Relaxed surfaces of MgZnAg2 (Fm-3m)

Miller indices refer to the conventional cell with roughly a = 6.4 Å. A slab's termination, or an adsorbate's site, needn't be the most stable one. Unless it was free, the lattice is the bulk crystal's, which may come from another functional.

A (110) slab (8 Ag, 4 Mg and 4 Zn atoms), relaxed in RPBE:
16
Lattice="4.6592 0 0 0 6.5891 0 0 0 21.3888" pbc="T T F"
Ag 2.33 1.711 7.136
Ag 2.33 4.878 7.136
Mg 0 0 7.177
Zn 0 3.295 7.279
Zn 2.33 0 9.437
Mg 2.33 3.295 9.445
Ag 0 1.605 9.624
Ag 0 4.984 9.624
Ag 2.33 1.689 11.765
Ag 2.33 4.9 11.765
Mg 0 0 11.944
Zn 0 3.295 11.952
Zn 2.33 0 14.11
Mg 2.33 3.295 14.211
Ag 0 1.584 14.253
Ag 0 5.006 14.253

A (110) slab with H added as an adsorbate (16 Ag, 1 H, 8 Mg and 8 Zn atoms), relaxed in RPBE with the first 16 atoms held:
33
Lattice="4.6592 6.5891 0 -4.6592 6.5891 0 0 0 21.3888" pbc="T T F"
Mg 0 0 5.927
Ag -2.33 4.878 5.886
Ag 2.33 4.878 5.886
Mg 0 6.589 5.927
Ag -2.33 8.3 5.886
Ag 2.33 8.3 5.886
Zn 0 3.295 6.029
Zn 0 9.884 6.029
Mg -2.33 3.295 8.195
Mg 2.33 3.295 8.195
Zn -2.33 6.589 8.187
Zn 2.33 6.589 8.187
Ag 0 1.605 8.374
Ag 0 4.984 8.374
Ag 0 8.194 8.374
Ag 0 11.573 8.374
Zn -0.023 3.295 10.606
Ag -2.341 4.894 10.573
Ag 2.296 4.895 10.556
Ag -2.364 8.284 10.556
Ag 2.318 8.284 10.573
Mg -0.024 6.585 10.749
Mg 4.635 6.593 10.749
Zn -0.016 9.884 10.74
Zn -2.34 6.62 12.919
Zn 2.319 6.558 12.919
Mg -2.313 9.884 12.995
Mg 2.319 9.884 13.026
Ag -0.01 1.514 13.146
Ag -0.01 5.075 13.146
Ag 0.008 8.156 13.102
Ag 0.008 11.612 13.102
H -0.403 3.295 13.838

A (110) slab with H added as an adsorbate (16 Ag, 1 H, 8 Mg and 8 Zn atoms), relaxed in RPBE with the first 16 atoms held:
33
Lattice="4.6592 6.5891 0 -4.6592 6.5891 0 0 0 21.3888" pbc="T T F"
Mg 0 0 5.927
Ag -2.33 4.878 5.886
Ag 2.33 4.878 5.886
Mg 0 6.589 5.927
Ag -2.33 8.3 5.886
Ag 2.33 8.3 5.886
Zn 0 3.295 6.029
Zn 0 9.884 6.029
Mg -2.33 3.295 8.195
Mg 2.33 3.295 8.195
Zn -2.33 6.589 8.187
Zn 2.33 6.589 8.187
Ag 0 1.605 8.374
Ag 0 4.984 8.374
Ag 0 8.194 8.374
Ag 0 11.573 8.374
Ag -2.324 4.946 10.457
Ag 2.329 4.881 10.54
Ag 2.315 8.285 10.549
Ag -2.339 8.259 10.554
Zn -0.02 3.32 10.689
Mg 0 6.587 10.732
Mg 4.646 6.574 10.751
Zn 0.025 9.919 10.767
Zn 2.435 6.624 12.948
Zn -2.239 6.666 12.93
Ag 0.065 1.714 13.001
Mg -2.304 3.365 12.967
Ag 0.18 4.956 13.012
Mg -2.17 9.865 13.04
Ag 0.115 8.109 13.075
Ag 0.034 11.688 13.204
H -2.829 5.21 13.863

A (110) slab with H added as an adsorbate (16 Ag, 1 H, 8 Mg and 8 Zn atoms), relaxed in RPBE with the first 16 atoms held:
33
Lattice="4.6592 6.5891 0 -4.6592 6.5891 0 0 0 21.3888" pbc="T T F"
Mg 0 0 5.927
Ag -2.33 4.878 5.886
Ag 2.33 4.878 5.886
Mg 0 6.589 5.927
Ag -2.33 8.3 5.886
Ag 2.33 8.3 5.886
Zn 0 3.295 6.029
Zn 0 9.884 6.029
Mg -2.33 3.295 8.195
Mg 2.33 3.295 8.195
Zn -2.33 6.589 8.187
Zn 2.33 6.589 8.187
Ag 0 1.605 8.374
Ag 0 4.984 8.374
Ag 0 8.194 8.374
Ag 0 11.573 8.374
Ag 2.33 4.917 10.502
Ag 2.33 8.262 10.502
Ag -2.33 4.936 10.614
Ag -2.33 8.242 10.614
Zn 0 3.295 10.657
Mg -4.65 6.589 10.737
Mg -0.009 6.589 10.737
Zn 0 9.884 10.657
Zn -2.33 6.589 12.914
Zn 2.33 6.589 12.887
Ag -0.046 1.646 12.999
Mg 2.33 3.298 13.003
Ag 0.046 4.943 12.999
Ag 0.046 8.235 12.999
Mg 2.33 9.88 13.003
Ag -0.046 11.532 12.999
H -2.33 6.589 14.503

A (110) slab with CO added as an adsorbate (16 Ag, 1 C, 8 Mg, 1 O and 8 Zn atoms), relaxed in RPBE with the first 16 atoms held:
34
Lattice="4.6592 6.5891 0 -4.6592 6.5891 0 0 0 21.3888" pbc="T T F"
Mg 0 0 5.927
Ag -2.33 4.878 5.886
Ag 2.33 4.878 5.886
Mg 0 6.589 5.927
Ag -2.33 8.3 5.886
Ag 2.33 8.3 5.886
Zn 0 3.295 6.029
Zn 0 9.884 6.029
Mg -2.33 3.295 8.195
Mg 2.33 3.295 8.195
Zn -2.33 6.589 8.187
Zn 2.33 6.589 8.187
Ag 0 1.605 8.374
Ag 0 4.984 8.374
Ag 0 8.194 8.374
Ag 0 11.573 8.374
Ag 2.33 4.908 10.525
Ag -2.329 8.27 10.525
Ag -2.33 4.875 10.596
Ag 2.329 8.303 10.596
Mg 0 0 10.687
Zn 0.01 3.295 10.733
Mg 0 6.589 10.687
Zn -0.009 9.884 10.734
Zn -2.329 6.595 12.907
Zn 2.33 6.584 12.907
Ag 0.023 1.557 13.014
Ag 0.023 5.032 13.013
Ag -0.021 8.144 13.014
Mg -2.328 9.884 13.01
Ag -0.021 11.624 13.013
Mg -2.33 3.294 13.074
C -2.325 3.302 15.356
O -2.321 3.308 16.503

A (110) slab with CO added as an adsorbate (16 Ag, 1 C, 8 Mg, 1 O and 8 Zn atoms), relaxed in RPBE with the first 16 atoms held:
34
Lattice="4.6592 6.5891 0 -4.6592 6.5891 0 0 0 21.3888" pbc="T T F"
Mg 0 0 5.927
Ag -2.33 4.878 5.886
Ag 2.33 4.878 5.886
Mg 0 6.589 5.927
Ag -2.33 8.3 5.886
Ag 2.33 8.3 5.886
Zn 0 3.295 6.029
Zn 0 9.884 6.029
Mg -2.33 3.295 8.195
Mg 2.33 3.295 8.195
Zn -2.33 6.589 8.187
Zn 2.33 6.589 8.187
Ag 0 1.605 8.374
Ag 0 4.984 8.374
Ag 0 8.194 8.374
Ag 0 11.573 8.374
Ag -2.337 4.91 10.51
Ag 2.324 4.91 10.511
Ag -2.341 8.258 10.491
Ag 2.329 8.26 10.49
Zn -0.007 9.873 10.715
Mg -0.008 13.165 10.724
Zn -0.007 3.339 10.813
Mg -0.006 6.544 10.819
Mg -2.305 3.297 12.937
Mg 2.287 3.292 12.934
Zn -2.353 6.619 12.88
Zn 2.335 6.624 12.869
Ag -0.01 1.515 13.046
Ag -0.01 8.247 13.074
Ag -0.014 11.557 13.052
Ag -0.01 5.163 13.326
C 0.047 4.859 15.503
O 0.099 4.849 16.649

A (110) slab (16 Ag, 8 Mg and 8 Zn atoms), relaxed in RPBE with the first 16 atoms held:
32
Lattice="4.6592 6.5891 0 -4.6592 6.5891 0 0 0 21.3888" pbc="T T F"
Mg 0 0 5.927
Ag -2.33 4.878 5.886
Ag 2.33 4.878 5.886
Mg 0 6.589 5.927
Ag -2.33 8.3 5.886
Ag 2.33 8.3 5.886
Zn 0 3.295 6.029
Zn 0 9.884 6.029
Mg -2.33 3.295 8.195
Mg 2.33 3.295 8.195
Zn -2.33 6.589 8.187
Zn 2.33 6.589 8.187
Ag 0 1.605 8.374
Ag 0 4.984 8.374
Ag 0 8.194 8.374
Ag 0 11.573 8.374
Ag 2.33 4.905 10.53
Ag -2.329 8.274 10.53
Ag -2.33 4.888 10.561
Ag 2.33 8.29 10.56
Mg 0 0 10.708
Zn 0.006 3.295 10.73
Mg 0 6.589 10.708
Zn -0.006 9.884 10.731
Zn -2.329 6.596 12.914
Zn 2.33 6.582 12.914
Ag 0.005 1.571 13.037
Mg -2.33 3.294 13.043
Ag 0.005 5.018 13.037
Ag -0.004 8.158 13.037
Mg -2.328 9.884 13.018
Ag -0.004 11.609 13.037
